Relaxed structures from a DFT study of H2 adsorbed on Ru(10-15) precovered with 5.9 C2H5 per nm²

They can include metastable forms and reference structures, such as a clean host or a free molecule. Learned potentials proposed many of the starting structures, and made any amorphous part.

A slab (C16H42Ru80), relaxed in rev-vdW-DF2 with the first 40 atoms held:
138
Lattice="12.5651 0 0 -1.1695 10.7792 0 0 0 25" pbc="T T F"
Ru 6.883 0.747 6
Ru 6.591 3.442 6
Ru 6.299 6.136 6
Ru 6.006 8.831 6
Ru 0.308 0.034 6.134
Ru 0.016 2.728 6.134
Ru -0.276 5.423 6.134
Ru -0.569 8.118 6.134
Ru 4.544 1.856 6.803
Ru 4.252 4.551 6.803
Ru 3.96 7.246 6.803
Ru 3.667 9.941 6.803
Ru 10.535 1.143 6.937
Ru 10.242 3.838 6.937
Ru 9.95 6.533 6.937
Ru 9.657 9.227 6.937
Ru 2.498 0.271 7.607
Ru 2.205 2.966 7.607
Ru 1.913 5.661 7.607
Ru 1.621 8.355 7.607
Ru 8.196 2.252 7.741
Ru 7.903 4.947 7.741
Ru 7.611 7.642 7.741
Ru 7.318 10.337 7.741
Ru 0.159 1.381 8.411
Ru -0.134 4.075 8.411
Ru -0.426 6.77 8.411
Ru -0.718 9.465 8.411
Ru 6.149 0.667 8.544
Ru 5.857 3.362 8.544
Ru 5.564 6.057 8.544
Ru 5.272 8.752 8.544
Ru 10.385 2.49 9.214
Ru 10.092 5.185 9.214
Ru 9.8 7.88 9.214
Ru 9.508 10.574 9.214
Ru 3.81 1.777 9.348
Ru 3.518 4.471 9.348
Ru 3.225 7.166 9.348
Ru 2.933 9.861 9.348
Ru 8.334 0.916 10.021
Ru 8.063 3.602 10.012
Ru 7.748 6.291 10.005
Ru 7.472 8.979 10.008
Ru 1.768 0.179 10.114
Ru 1.482 2.896 10.121
Ru 1.171 5.572 10.111
Ru 0.891 8.278 10.108
Ru 5.988 2.012 10.77
Ru 5.702 4.722 10.777
Ru 5.404 7.38 10.806
Ru 5.105 10.103 10.792
Ru 11.976 1.308 10.947
Ru 11.678 4.002 10.903
Ru 11.376 6.696 10.914
Ru 11.109 9.376 10.939
Ru 3.932 0.41 11.607
Ru 3.319 5.804 11.592
Ru 3.075 8.489 11.647
Ru 9.65 2.424 11.715
Ru 3.649 3.135 11.651
Ru 9.375 5.109 11.71
Ru 9.063 7.77 11.719
Ru 8.747 10.51 11.712
Ru 1.615 1.538 12.298
Ru 1.264 4.196 12.325
Ru 0.691 9.621 12.324
Ru 0.953 6.907 12.419
Ru 7.6 0.741 12.485
Ru 7.284 3.516 12.458
Ru 6.97 6.215 12.473
Ru 6.677 8.894 12.457
Ru 11.562 5.245 13.146
Ru 11.082 10.769 13.102
Ru 11.948 2.573 13.151
Ru 11.276 8.107 13.152
Ru 5.286 1.921 13.275
Ru 5.053 4.564 13.318
Ru 4.766 7.29 13.343
Ru 4.341 9.977 13.335
H 8.808 10.577 13.733
C 7.673 10.55 13.949
H 1.5 7.456 13.976
H 1.308 6.564 14.08
H 7.54 9.431 14.17
H 7.54 3.575 14.325
H 3.823 1.424 14.468
C 6.408 3.51 14.643
H 2.196 4.325 14.63
H 2.323 10.541 14.617
H 3.486 6.482 14.725
C 4.358 0.442 14.761
H 6.314 2.343 14.759
C 4.026 5.512 14.949
H 11.988 0.328 15.025
C 12.133 1.467 14.994
H 5.202 9.588 14.992
C 10.497 8.292 15.104
C 5.051 8.45 15.117
H 8.931 1.546 15.206
C 11.325 4.912 15.209
H 9.738 9.086 15.177
C 8.693 0.477 15.306
H 9.569 3.637 15.35
H 9.181 5.36 15.278
H 9.968 7.336 15.256
H 1.699 1.379 15.434
C 2.927 4.559 15.426
H 11.191 1.813 15.461
H 7.186 8.006 15.494
H 12.021 4.146 15.581
H 11.691 5.88 15.594
H 7.662 0.398 15.681
C 9.904 4.633 15.682
H 4.113 8.354 15.693
H 3.348 3.595 15.756
H 4.707 5.724 15.783
C 0.771 1.75 15.893
C 6.223 8.048 16.024
H -0.493 9.491 16.046
H 9.365 0.042 16.069
H 0.898 2.827 16.073
C 6.5 3.942 16.112
H -0.155 7.756 16.054
C 11.602 8.501 16.141
C 4.752 0.517 16.238
H 6.817 4.992 16.18
H 2.365 4.99 16.278
H 5.697 1.054 16.41
H 6.043 7.048 16.443
H 5.525 3.837 16.61
H 7.233 3.335 16.669
H 3.691 10.292 16.672
H 3.972 1.038 16.821
H 9.832 4.664 16.786
H 0.663 1.261 16.88
H 6.328 8.74 16.881
H 11.201 8.416 17.169

A slab (C16H42Ru80), relaxed in rev-vdW-DF2 with the first 40 atoms held:
138
Lattice="12.5651 0 0 -1.1695 10.7792 0 0 0 25" pbc="T T F"
Ru 6.883 0.747 6
Ru 6.591 3.442 6
Ru 6.299 6.136 6
Ru 6.006 8.831 6
Ru 0.308 0.034 6.134
Ru 0.016 2.728 6.134
Ru -0.276 5.423 6.134
Ru -0.569 8.118 6.134
Ru 4.544 1.856 6.803
Ru 4.252 4.551 6.803
Ru 3.96 7.246 6.803
Ru 3.667 9.941 6.803
Ru 10.535 1.143 6.937
Ru 10.242 3.838 6.937
Ru 9.95 6.533 6.937
Ru 9.657 9.227 6.937
Ru 2.498 0.271 7.607
Ru 2.205 2.966 7.607
Ru 1.913 5.661 7.607
Ru 1.621 8.355 7.607
Ru 8.196 2.252 7.741
Ru 7.903 4.947 7.741
Ru 7.611 7.642 7.741
Ru 7.318 10.337 7.741
Ru 0.159 1.381 8.411
Ru -0.134 4.075 8.411
Ru -0.426 6.77 8.411
Ru -0.718 9.465 8.411
Ru 6.149 0.667 8.544
Ru 5.857 3.362 8.544
Ru 5.564 6.057 8.544
Ru 5.272 8.752 8.544
Ru 10.385 2.49 9.214
Ru 10.092 5.185 9.214
Ru 9.8 7.88 9.214
Ru 9.508 10.574 9.214
Ru 3.81 1.777 9.348
Ru 3.518 4.471 9.348
Ru 3.225 7.166 9.348
Ru 2.933 9.861 9.348
Ru 8.349 0.912 10.011
Ru 8.051 3.601 10.017
Ru 7.76 6.295 10.016
Ru 7.463 8.984 10.005
Ru 1.761 0.191 10.116
Ru 1.471 2.892 10.111
Ru 1.181 5.572 10.117
Ru 0.898 8.269 10.135
Ru 5.412 7.392 10.745
Ru 5.992 2.021 10.81
Ru 5.729 4.717 10.774
Ru 5.12 10.084 10.774
Ru 11.957 1.304 10.927
Ru 11.687 3.993 10.947
Ru 11.392 6.673 10.938
Ru 11.092 9.408 10.949
Ru 3.919 0.417 11.597
Ru 3.642 3.085 11.639
Ru 3.356 5.846 11.634
Ru 3.079 8.492 11.649
Ru 9.648 2.41 11.695
Ru 9.344 5.111 11.738
Ru 9.046 7.795 11.712
Ru 8.757 10.486 11.683
Ru 1.571 1.514 12.311
Ru 0.999 6.928 12.328
Ru 0.712 9.616 12.319
Ru 1.277 4.228 12.402
Ru 7.571 0.814 12.466
Ru 7.293 3.533 12.458
Ru 6.944 6.248 12.47
Ru 6.656 8.936 12.514
Ru 11.932 2.547 13.14
Ru 11.576 5.372 13.143
Ru 11.311 8.065 13.096
Ru 5.002 4.627 13.224
Ru 11.04 10.68 13.223
Ru 4.691 7.314 13.323
Ru 4.398 10.054 13.272
Ru 5.258 2.025 13.366
H 8.214 0.377 14.302
H 2.996 4.716 14.338
C 6.733 10.046 14.342
H 10.675 0.371 14.414
H 9.888 1.889 14.447
C 1.895 4.526 14.433
H 2.997 10.269 14.566
C 10.895 1.468 14.655
H 3.611 1.083 14.776
H 1.484 5.493 14.779
H 8.589 5.909 14.813
C 4.575 0.536 14.86
H 7.885 3.493 14.894
H 8.694 9.296 14.914
H 5.731 10.092 14.86
C 5.698 3.352 15.033
H 5.598 4.525 14.982
C 10.662 5.277 15.028
H 11.533 8.304 14.973
H 1.139 9.48 15.045
C 11.532 9.469 14.976
H 2.046 2.466 15.139
H 10.438 4.202 15.147
C 7.69 9.388 15.348
H 9.657 7.188 15.392
C 4.817 7.413 15.441
C 1.645 3.442 15.463
C 9.463 6.108 15.458
C 7.104 3.181 15.618
H 0.569 3.303 15.645
H 11.556 5.506 15.648
H 2.643 7.676 15.623
H 7.348 8.373 15.588
H 5.163 8.42 15.714
H 10.682 9.668 15.651
C 0.288 9.825 15.654
H 1.563 0.133 15.786
H 4.919 3.123 15.78
H 5.588 6.702 15.785
H 7.305 2.13 15.873
C 11.244 1.595 16.135
H 3.219 6.069 16.097
C 3.472 7.136 16.11
C 5.036 0.465 16.315
H 7.755 9.964 16.29
H 6.105 0.229 16.428
H 12.257 1.241 16.367
H 2.111 3.693 16.438
H 11.173 2.641 16.47
H 7.249 3.791 16.529
H 9.173 5.881 16.503
H 0.379 9.353 16.651
H 10.538 1.013 16.756
H 4.856 1.415 16.839
H 3.307 10.464 16.86
H 3.492 7.461 17.168
H 1.978 1.755 18.207
H 2.198 1.112 18.526

A slab (C16H42Ru80), relaxed in rev-vdW-DF2 with the first 40 atoms held:
138
Lattice="12.5651 0 0 -1.1695 10.7792 0 0 0 25" pbc="T T F"
Ru 6.883 0.747 6
Ru 6.591 3.442 6
Ru 6.299 6.136 6
Ru 6.006 8.831 6
Ru 0.308 0.034 6.134
Ru 0.016 2.728 6.134
Ru -0.276 5.423 6.134
Ru -0.569 8.118 6.134
Ru 4.544 1.856 6.803
Ru 4.252 4.551 6.803
Ru 3.96 7.246 6.803
Ru 3.667 9.941 6.803
Ru 10.535 1.143 6.937
Ru 10.242 3.838 6.937
Ru 9.95 6.533 6.937
Ru 9.657 9.227 6.937
Ru 2.498 0.271 7.607
Ru 2.205 2.966 7.607
Ru 1.913 5.661 7.607
Ru 1.621 8.355 7.607
Ru 8.196 2.252 7.741
Ru 7.903 4.947 7.741
Ru 7.611 7.642 7.741
Ru 7.318 10.337 7.741
Ru 0.159 1.381 8.411
Ru -0.134 4.075 8.411
Ru -0.426 6.77 8.411
Ru -0.718 9.465 8.411
Ru 6.149 0.667 8.544
Ru 5.857 3.362 8.544
Ru 5.564 6.057 8.544
Ru 5.272 8.752 8.544
Ru 10.385 2.49 9.214
Ru 10.092 5.185 9.214
Ru 9.8 7.88 9.214
Ru 9.508 10.574 9.214
Ru 3.81 1.777 9.348
Ru 3.518 4.471 9.348
Ru 3.225 7.166 9.348
Ru 2.933 9.861 9.348
Ru 8.358 0.909 10.013
Ru 8.04 3.59 10.02
Ru 7.761 6.298 9.999
Ru 7.465 8.989 9.998
Ru 1.774 0.179 10.117
Ru 1.477 2.885 10.115
Ru 1.184 5.572 10.119
Ru 0.886 8.282 10.101
Ru 5.987 2.006 10.772
Ru 5.697 4.692 10.796
Ru 5.413 7.424 10.782
Ru 5.132 10.087 10.786
Ru 11.371 6.704 10.923
Ru 11.114 9.382 10.943
Ru 11.974 1.296 10.954
Ru 11.686 3.995 10.958
Ru 3.645 3.127 11.608
Ru 3.361 5.825 11.612
Ru 3.042 8.52 11.621
Ru 3.931 0.433 11.658
Ru 9.631 2.408 11.693
Ru 9.347 5.086 11.713
Ru 9.075 7.819 11.707
Ru 8.771 10.486 11.701
Ru 1.589 1.545 12.297
Ru 1.302 4.207 12.312
Ru 6.955 6.197 12.447
Ru 0.995 6.907 12.371
Ru 0.673 9.613 12.399
Ru 7.582 0.818 12.468
Ru 7.287 3.582 12.491
Ru 6.695 8.89 12.458
Ru 11.917 2.643 13.149
Ru 11.235 7.993 13.146
Ru 12.209 0.014 13.152
Ru 11.656 5.268 13.175
Ru 4.476 10.084 13.234
Ru 5.251 1.948 13.308
Ru 4.931 4.675 13.319
Ru 4.732 7.36 13.259
H 9.363 5.014 13.788
H 2.019 7.266 13.758
C 8.259 4.782 13.998
H 1.265 6.88 14.093
H 7.852 5.827 14.225
H 7.814 0.849 14.399
H 10.526 1.935 14.479
H 10.087 0.29 14.552
C 6.715 0.548 14.639
H 3.133 2.394 14.552
H 3.522 4.04 14.559
H 8.144 7.992 14.644
C 0.525 9.711 14.553
C 10.992 0.912 14.686
C 4.022 3.025 14.761
H 6.278 1.587 14.905
H 0.22 8.717 14.93
H -0.288 10.408 14.901
H 3.28 0.363 15.017
H -0.204 3.18 15.016
C 12.031 4.274 15.033
C 10.265 7.59 15.003
H 2.642 9.448 14.987
H 5.535 5.319 15.108
C 5.223 6.425 15.098
H 10.214 6.492 15.109
H 8.792 3.079 15.251
C 8.261 4.039 15.343
C 1.807 10.119 15.277
H 1.534 4.841 15.421
H 6.166 6.899 15.425
C 8.925 8.201 15.398
H 8.98 9.292 15.495
H 11.062 4.264 15.565
H 7.237 3.82 15.676
H 11.055 7.928 15.703
H 3.149 6.22 15.79
C 0.546 4.932 15.897
H 6.244 9.67 15.871
C 5.656 10.592 15.987
C 11.518 0.858 16.122
H 8.755 4.634 16.134
H 0.345 6.004 16.054
C 4.11 6.636 16.125
H -0.089 1.388 16.241
C 4.413 2.938 16.236
H 3.956 7.71 16.314
H 8.575 7.797 16.369
H 1.693 10.055 16.377
H 4.661 10.312 16.363
H 10.513 10.596 16.441
H 4.577 1.891 16.535
H 5.331 3.495 16.474
H 7.314 0.441 16.755
H 10.801 1.307 16.833
H 3.611 3.338 16.883
H 0.607 4.457 16.895
H 4.355 6.163 17.094

A slab (C16H42Ru80), relaxed in rev-vdW-DF2 with the first 40 atoms held:
138
Lattice="12.5651 0 0 -1.1695 10.7792 0 0 0 25" pbc="T T F"
Ru 6.883 0.747 6
Ru 6.591 3.442 6
Ru 6.299 6.136 6
Ru 6.006 8.831 6
Ru 0.308 0.034 6.134
Ru 0.016 2.728 6.134
Ru -0.276 5.423 6.134
Ru -0.569 8.118 6.134
Ru 4.544 1.856 6.804
Ru 4.252 4.551 6.804
Ru 3.96 7.246 6.804
Ru 3.667 9.941 6.804
Ru 10.535 1.143 6.937
Ru 10.242 3.838 6.937
Ru 9.95 6.533 6.937
Ru 9.657 9.227 6.937
Ru 2.498 0.271 7.607
Ru 2.205 2.966 7.607
Ru 1.913 5.661 7.607
Ru 1.621 8.355 7.607
Ru 8.196 2.252 7.741
Ru 7.903 4.947 7.741
Ru 7.611 7.642 7.741
Ru 7.318 10.337 7.741
Ru 0.159 1.38 8.41
Ru -0.134 4.075 8.41
Ru -0.426 6.77 8.41
Ru -0.718 9.465 8.41
Ru 6.149 0.667 8.544
Ru 5.857 3.362 8.544
Ru 5.564 6.057 8.544
Ru 5.272 8.752 8.544
Ru 10.385 2.49 9.214
Ru 10.092 5.185 9.214
Ru 9.8 7.88 9.214
Ru 9.508 10.574 9.214
Ru 3.81 1.777 9.348
Ru 3.518 4.471 9.348
Ru 3.225 7.166 9.348
Ru 2.933 9.861 9.348
Ru 8.36 0.907 10.004
Ru 8.043 3.583 10.021
Ru 7.76 6.304 10.012
Ru 7.457 8.985 10.01
Ru 1.775 0.19 10.121
Ru 1.477 2.879 10.105
Ru 1.19 5.584 10.111
Ru 0.877 8.277 10.107
Ru 5.987 2.002 10.762
Ru 5.696 4.695 10.795
Ru 5.396 7.42 10.803
Ru 5.126 10.081 10.79
Ru 11.989 1.296 10.941
Ru 11.69 4.013 10.949
Ru 11.379 6.702 10.925
Ru 11.09 9.381 10.925
Ru 3.645 3.118 11.618
Ru 3.363 5.845 11.649
Ru 3.024 8.508 11.596
Ru 3.931 0.422 11.666
Ru 9.654 2.398 11.702
Ru 9.331 5.084 11.727
Ru 9.074 7.82 11.702
Ru 8.767 10.479 11.709
Ru 1.573 1.519 12.323
Ru 1.334 4.237 12.301
Ru 0.991 6.907 12.317
Ru 0.662 9.62 12.337
Ru 7.59 0.812 12.454
Ru 7.282 3.574 12.485
Ru 6.954 6.204 12.457
Ru 6.693 8.872 12.47
Ru 12.205 0.025 13.15
Ru 11.909 2.683 13.094
Ru 11.718 5.283 13.163
Ru 11.365 7.989 13.157
Ru 5.267 1.934 13.289
Ru 4.95 4.66 13.325
Ru 4.493 10.087 13.281
Ru 4.669 7.334 13.395
H 9.402 5.048 13.765
C 8.305 4.761 13.97
H 7.874 5.779 14.245
H 7.925 0.915 14.272
H 3.092 2.266 14.513
C 6.845 0.564 14.611
H 3.576 3.909 14.638
H 1.573 8.475 14.64
C 4 2.858 14.757
H 3.476 9.735 14.823
H 6.374 1.581 14.876
C 3.732 8.601 14.907
H 11.789 3.053 15.045
C 11.916 4.189 15.01
H 5.799 5.098 14.961
C 11.491 0.326 15.115
H 8.953 3.021 15.104
C 5.297 6.135 15.134
H 2.302 6.925 15.066
H 10.755 1.146 15.172
C 11.027 7.708 15.214
H 8.902 8.281 15.176
C 8.352 3.93 15.263
C 2.361 8.008 15.256
H 9.753 10.175 15.284
H 1.495 4.104 15.376
H 6.217 6.71 15.354
H 10.992 4.526 15.519
H 11.527 8.636 15.549
H 7.346 3.616 15.577
H 11.632 6.874 15.604
H 9.203 6.605 15.652
C 9.594 7.628 15.733
H 4.413 8.577 15.768
H 6.563 9.771 15.827
C 0.586 4.494 15.859
H 0.549 1.477 16.031
H 0.721 5.577 15.995
H -0.342 10.513 16.039
C 6.021 10.719 15.971
C 0.046 0.504 16.14
H 8.801 4.497 16.1
C 4.425 2.619 16.204
H 3.504 5.481 16.239
H 2.109 8.176 16.319
H 4.552 1.542 16.391
C 4.47 5.977 16.411
H 5.371 3.118 16.465
H 7.829 0.611 16.572
H 5.11 10.512 16.552
H 9.541 7.914 16.801
H 3.658 2.98 16.912
H 0.512 4.039 16.864
H 4.26 6.95 16.876
H 12.221 0.44 17.174
H 5.02 5.381 17.158
H 1.706 10.535 17.675
H 2.204 10.421 18.227

A slab (C16H42Ru80), relaxed in rev-vdW-DF2 with the first 40 atoms held:
138
Lattice="12.5651 0 0 -1.1695 10.7792 0 0 0 27.5" pbc="T T F"
Ru 6.883 0.747 6
Ru 6.591 3.442 6
Ru 6.299 6.136 6
Ru 6.006 8.831 6
Ru 0.308 0.034 6.134
Ru 0.016 2.728 6.134
Ru -0.276 5.423 6.134
Ru -0.569 8.118 6.134
Ru 4.544 1.856 6.803
Ru 4.252 4.551 6.803
Ru 3.96 7.246 6.803
Ru 3.667 9.941 6.803
Ru 10.535 1.143 6.937
Ru 10.242 3.838 6.937
Ru 9.95 6.533 6.937
Ru 9.657 9.227 6.937
Ru 2.498 0.271 7.607
Ru 2.205 2.966 7.607
Ru 1.913 5.661 7.607
Ru 1.621 8.355 7.607
Ru 8.196 2.252 7.741
Ru 7.903 4.947 7.741
Ru 7.611 7.642 7.741
Ru 7.318 10.337 7.741
Ru 0.159 1.381 8.41
Ru -0.134 4.075 8.41
Ru -0.426 6.77 8.41
Ru -0.718 9.465 8.41
Ru 6.149 0.667 8.544
Ru 5.857 3.362 8.544
Ru 5.564 6.057 8.544
Ru 5.272 8.752 8.544
Ru 10.385 2.49 9.214
Ru 10.092 5.185 9.214
Ru 9.8 7.88 9.214
Ru 9.508 10.574 9.214
Ru 3.81 1.777 9.348
Ru 3.518 4.471 9.348
Ru 3.225 7.166 9.348
Ru 2.933 9.861 9.348
Ru 8.335 0.913 10.026
Ru 8.057 3.602 10.017
Ru 7.75 6.291 10.017
Ru 7.475 8.981 10.01
Ru 1.766 0.184 10.105
Ru 1.481 2.889 10.11
Ru 1.169 5.579 10.109
Ru 0.896 8.269 10.117
Ru 5.989 2.021 10.776
Ru 5.701 4.716 10.779
Ru 5.407 7.383 10.804
Ru 5.109 10.102 10.788
Ru 11.671 4.004 10.919
Ru 11.38 6.704 10.913
Ru 11.981 1.309 10.951
Ru 11.106 9.376 10.951
Ru 3.94 0.416 11.603
Ru 3.656 3.137 11.646
Ru 3.315 5.805 11.589
Ru 9.639 2.433 11.723
Ru 9.367 5.112 11.711
Ru 9.057 7.77 11.708
Ru 3.065 8.491 11.653
Ru 8.745 10.507 11.723
Ru 1.623 1.542 12.295
Ru 1.28 4.204 12.319
Ru 0.959 6.917 12.334
Ru 0.704 9.596 12.322
Ru 7.309 3.508 12.442
Ru 7.59 0.75 12.501
Ru 6.944 6.182 12.482
Ru 6.682 8.894 12.456
Ru 11.095 10.77 13.103
Ru 11.963 2.573 13.155
Ru 11.622 5.285 13.154
Ru 11.355 8.086 13.153
Ru 5.291 1.936 13.292
Ru 5.01 4.563 13.341
Ru 4.736 7.309 13.339
Ru 4.346 9.977 13.335
H 8.836 10.557 13.708
C 7.693 10.542 13.931
H 7.554 9.427 14.165
H 3.811 1.372 14.448
H 1.996 4.676 14.499
H 2.281 10.493 14.561
C 4.323 0.379 14.743
H 7.97 3.91 14.714
H 3.447 6.602 14.652
H 6.107 2.343 14.909
C 3.945 5.6 14.896
H 11.97 0.323 15.021
C 12.164 1.456 15
C 5.837 3.481 15.01
H 5.242 9.584 14.995
C 10.612 8.262 15.12
C 5.088 8.449 15.122
H 8.991 1.549 15.171
C 11.734 4.967 15.235
H 9.811 9.017 15.178
C 8.744 0.484 15.285
C 2.75 4.741 15.31
H 10.131 7.284 15.288
H 1.73 1.292 15.422
H 11.24 1.828 15.481
C 7.176 4.042 15.48
H -0.077 4.207 15.478
H 7.227 7.986 15.457
H 3.044 3.712 15.563
H -0.405 5.935 15.552
H 7.718 0.422 15.676
H 10.048 3.667 15.694
H 7.113 5.124 15.669
H 9.627 5.383 15.673
H 4.163 8.359 15.717
H 5.1 3.475 15.83
H 4.588 5.769 15.774
C 0.816 1.677 15.898
C 10.421 4.671 15.942
H 9.423 0.045 16.04
C 6.271 8.018 15.999
H 0.974 2.742 16.114
H -0.01 7.845 16.061
H -0.448 9.555 16.05
C 4.677 0.413 16.23
H 2.235 5.176 16.188
C -0.86 8.54 16.153
H 5.663 0.859 16.435
H 7.535 3.547 16.402
H 6.092 7.007 16.393
H 3.508 10.179 16.655
H 3.932 0.999 16.796
H 0.699 1.163 16.87
H 6.39 8.686 16.873
H 10.543 4.718 17.042
H 11.311 8.438 17.182
H 1.406 8.8 18.744
H 1.926 8.606 19.25

A slab (C16H40Ru80), relaxed in rev-vdW-DF2 with the first 40 atoms held:
136
Lattice="12.5651 0 0 -1.1695 10.7792 0 0 0 25" pbc="T T F"
Ru 6.883 0.747 6
Ru 6.591 3.442 6
Ru 6.299 6.136 6
Ru 6.006 8.831 6
Ru 0.308 0.034 6.134
Ru 0.016 2.728 6.134
Ru -0.276 5.423 6.134
Ru -0.569 8.118 6.134
Ru 4.544 1.856 6.803
Ru 4.252 4.551 6.803
Ru 3.96 7.246 6.803
Ru 3.667 9.941 6.803
Ru 10.535 1.143 6.937
Ru 10.242 3.838 6.937
Ru 9.95 6.533 6.937
Ru 9.657 9.227 6.937
Ru 2.498 0.271 7.607
Ru 2.205 2.966 7.607
Ru 1.913 5.661 7.607
Ru 1.621 8.355 7.607
Ru 8.196 2.252 7.741
Ru 7.903 4.947 7.741
Ru 7.611 7.642 7.741
Ru 7.318 10.337 7.741
Ru 0.159 1.381 8.411
Ru -0.134 4.075 8.411
Ru -0.426 6.77 8.411
Ru -0.718 9.465 8.411
Ru 6.149 0.667 8.544
Ru 5.857 3.362 8.544
Ru 5.564 6.057 8.544
Ru 5.272 8.752 8.544
Ru 10.385 2.49 9.214
Ru 10.092 5.185 9.214
Ru 9.8 7.88 9.214
Ru 9.508 10.574 9.214
Ru 3.81 1.777 9.348
Ru 3.518 4.471 9.348
Ru 3.225 7.166 9.348
Ru 2.933 9.861 9.348
Ru 8.334 0.916 10.024
Ru 8.065 3.6 10.014
Ru 7.749 6.292 10.011
Ru 7.473 8.982 10.011
Ru 1.766 0.184 10.105
Ru 1.482 2.889 10.11
Ru 1.172 5.579 10.109
Ru 0.896 8.27 10.116
Ru 5.988 2.014 10.77
Ru 5.702 4.724 10.78
Ru 5.406 7.382 10.804
Ru 5.107 10.104 10.792
Ru 11.98 1.309 10.948
Ru 11.676 4.008 10.918
Ru 11.383 6.696 10.93
Ru 11.109 9.375 10.953
Ru 3.934 0.414 11.605
Ru 3.649 3.133 11.649
Ru 3.313 5.803 11.592
Ru 9.651 2.426 11.713
Ru 9.369 5.111 11.701
Ru 9.057 7.768 11.711
Ru 3.069 8.491 11.651
Ru 8.748 10.511 11.717
Ru 1.618 1.54 12.299
Ru 1.277 4.209 12.321
Ru 0.965 6.916 12.341
Ru 0.71 9.598 12.323
Ru 7.598 0.741 12.488
Ru 7.283 3.522 12.462
Ru 6.964 6.217 12.476
Ru 6.675 8.894 12.458
Ru 11.094 10.77 13.103
Ru 11.953 2.575 13.152
Ru 11.656 5.285 13.153
Ru 11.356 8.093 13.158
Ru 5.284 1.925 13.276
Ru 5.041 4.564 13.315
Ru 4.732 7.301 13.337
Ru 4.341 9.98 13.339
H 8.822 10.571 13.725
C 7.683 10.546 13.941
H 7.55 9.429 14.168
H 7.524 3.587 14.337
H 3.822 1.424 14.467
C 6.392 3.517 14.647
H 2.125 4.433 14.602
H 2.324 10.539 14.617
H 3.426 6.516 14.663
C 4.358 0.443 14.761
H 6.304 2.351 14.766
C 3.991 5.557 14.912
H 12.026 0.342 15.032
C 12.147 1.483 15.002
H 5.205 9.589 14.994
C 10.587 8.302 15.113
C 5.052 8.451 15.117
H 8.949 1.547 15.192
C 11.318 4.935 15.199
H 9.178 5.415 15.206
H 9.834 9.104 15.181
C 8.71 0.479 15.296
H 9.541 3.688 15.286
H 10.047 7.355 15.277
H 1.718 1.433 15.424
C 2.886 4.611 15.387
H 11.203 1.812 15.477
H 7.188 7.997 15.475
H 11.985 4.142 15.569
C 9.88 4.678 15.629
H 11.705 5.884 15.611
H 7.681 0.403 15.675
H 3.286 3.626 15.674
H 4.117 8.357 15.699
H 4.656 5.785 15.756
C 0.786 1.785 15.893
H -0.056 7.766 16.037
C 6.23 8.042 16.013
H -0.391 9.5 16.034
H 9.385 0.045 16.057
H 0.895 2.863 16.076
C 6.463 3.961 16.115
C -0.862 8.511 16.138
C 4.753 0.519 16.237
H 6.782 5.011 16.178
H 2.357 5.034 16.263
H 5.704 1.046 16.408
H 6.048 7.041 16.431
H 5.48 3.864 16.598
H 7.185 3.356 16.689
H 9.778 4.708 16.731
H 3.68 10.294 16.674
H 3.979 1.051 16.818
H 0.695 1.289 16.878
H 6.345 8.73 16.871
H 11.313 8.43 17.171
